Relaxed structures: CdTe/Zn0.375Mg0.625Te on CdTe(001)

Each layer is strained to the substrate's lattice, and an alloy is one quasirandom cell.

Bulk Zn0.375Mg0.625Te, strained in its (001) plane (10 Mg, 16 Te and 6 Zn atoms), relaxed in r2SCAN+rVV10:
32
Lattice="9.232 0 0 0 9.232 0 0 0 12.0733" pbc="T T T"
Zn 9.23 0.042 0.835
Mg 4.615 0.052 0.8
Mg 0 4.608 0.805
Mg 4.615 4.597 0.783
Te 2.223 0.074 2.305
Te 7.006 0.075 2.306
Te 2.313 4.521 2.371
Te 6.918 4.521 2.37
Zn 2.277 2.272 3.82
Zn 6.956 2.273 3.82
Mg 2.288 6.928 3.813
Mg 6.944 6.928 3.812
Te 4.617 2.218 5.201
Te 0.001 2.311 5.283
Te 4.617 6.993 5.326
Te 0 6.912 5.388
Zn 0.006 0.024 6.72
Zn 4.623 0.028 6.714
Zn 0.003 4.587 6.756
Mg 4.616 4.575 6.764
Te 2.31 0.013 8.125
Te 6.931 0.011 8.126
Te 2.215 4.614 8.243
Te 7.018 4.61 8.241
Mg 2.258 2.268 9.76
Mg 6.971 2.266 9.762
Mg 2.259 6.977 9.772
Mg 6.964 6.971 9.769
Te 4.614 2.314 11.255
Te 4.613 6.943 11.317
Te 9.231 2.224 11.383
Te 9.228 7.034 11.428

A superlattice of the two layers (24 Cd, 15 Mg, 48 Te and 9 Zn atoms), relaxed in r2SCAN:
96
Lattice="9.232 0 0 0 9.232 0 0 0 37.6939" pbc="T T T"
Cd 4.613 0.04 0.835
Cd 4.612 4.57 0.804
Cd 9.229 4.571 0.847
Cd 9.229 0.037 0.852
Te 2.31 0.014 2.477
Te 6.916 0.014 2.477
Te 2.316 4.594 2.464
Te 6.909 4.594 2.463
Cd 2.308 2.308 4.123
Cd 6.918 2.308 4.124
Cd 2.308 6.918 4.087
Cd 6.917 6.917 4.087
Te 4.613 6.922 5.732
Te 9.229 6.922 5.725
Te 4.613 2.307 5.757
Te 9.229 2.308 5.751
Cd 4.613 4.621 7.378
Cd 9.229 4.622 7.375
Cd 4.613 9.224 7.379
Cd 9.229 9.225 7.376
Te 2.305 0 9.016
Te 6.921 0 9.015
Te 2.305 4.616 9.012
Te 6.921 4.616 9.011
Cd 2.308 6.922 10.646
Cd 6.917 6.922 10.646
Cd 2.307 2.31 10.653
Cd 6.918 2.31 10.652
Te 4.613 2.319 12.3
Te 9.228 2.312 12.289
Te 4.612 6.914 12.287
Te 9.228 6.92 12.274
Cd 9.229 4.623 13.923
Cd 4.613 9.226 13.915
Cd 9.229 9.225 13.91
Cd 4.613 4.623 13.953
Te 2.303 9.214 15.545
Te 6.924 9.214 15.545
Te 2.29 4.636 15.582
Te 6.936 4.636 15.581
Cd 2.282 2.292 17.167
Cd 6.947 2.292 17.167
Cd 2.283 6.943 17.236
Cd 6.946 6.942 17.236
Te 9.231 2.234 18.835
Te 4.615 2.315 18.766
Te 4.615 6.927 18.864
Te 9.231 7.014 18.929
Mg 4.616 0.049 20.355
Zn 9.23 0.055 20.362
Mg 0.001 4.584 20.36
Mg 4.617 4.578 20.368
Te 2.219 0.086 21.843
Te 7.013 0.086 21.844
Te 2.306 4.527 21.935
Te 6.929 4.527 21.935
Zn 2.277 2.275 23.381
Zn 6.959 2.276 23.383
Mg 2.282 6.948 23.357
Mg 6.96 6.947 23.357
Te 4.62 2.222 24.764
Te 0.004 2.306 24.849
Te 0.006 6.922 24.943
Te 4.621 7.006 24.859
Zn 0.018 0.023 26.298
Zn 4.636 0.027 26.28
Zn 0.009 4.592 26.307
Mg 4.621 4.594 26.301
Te 2.325 0.007 27.694
Te 6.937 0.007 27.694
Te 2.229 4.615 27.786
Te 7.015 4.615 27.783
Mg 2.276 2.276 29.302
Mg 6.962 2.278 29.301
Mg 2.277 6.962 29.321
Mg 6.96 6.96 29.32
Te 4.619 2.307 30.8
Te 0.002 2.214 30.905
Te 4.619 6.928 30.86
Te 0.002 7.02 30.962
Mg 4.615 0.035 32.398
Zn 9.229 0.033 32.441
Mg 0 4.587 32.4
Mg 4.616 4.585 32.393
Te 2.236 0.069 33.908
Te 6.992 0.069 33.909
Te 2.308 4.532 33.958
Te 6.924 4.532 33.959
Zn 2.286 2.283 35.406
Zn 6.943 2.283 35.407
Mg 2.289 6.927 35.416
Mg 6.939 6.926 35.417
Te 4.614 2.289 36.799
Te 9.231 2.301 36.838
Te 4.614 6.932 36.931
Te 9.23 6.922 36.968
